Relaxed structures from a DFT study of gaseous W(CO)(NH3); name: ammine(carbonyl)tungsten

They can include metastable forms and fragments. An ion may have rearranged or come apart. Learned potentials proposed many of the starting structures.

The neutral form of W(CO)(NH3) (1 C, 3 H, 1 N, 1 O and 1 W atoms, quintet), relaxed in ωB97X-D3(BJ):
7
pbc="F F F"
W 0.005 -0.249 -0.632
C 0.02 -0.986 -2.517
O 0.029 -1.403 -3.586
N -0.012 0.563 1.437
H 0.123 1.572 1.421
H 0.736 0.143 1.987
H -0.902 0.36 1.889

The cation of W(CO)(NH3) (1 C, 3 H, 1 N, 1 O and 1 W atoms, charge +1, sextet), relaxed in ωB97X-D3(BJ):
7
pbc="F F F"
W 0.006 -0.251 -0.638
C 0.026 -1.022 -2.603
O 0.036 -1.432 -3.651
N -0.014 0.568 1.448
H 0.098 1.582 1.474
H 0.733 0.187 2.029
H -0.885 0.368 1.942

The anion of W(CO)(NH3) (1 C, 3 H, 1 N, 1 O and 1 W atoms, charge -1, quartet), relaxed in ωB97X-D3(BJ):
7
pbc="F F F"
W 0.005 -0.257 -0.675
C 0.01 -0.973 -2.483
O 0.011 -1.414 -3.587
N -0.01 0.561 1.449
H 0.212 1.557 1.404
H 0.698 0.087 2.011
H -0.926 0.44 1.881
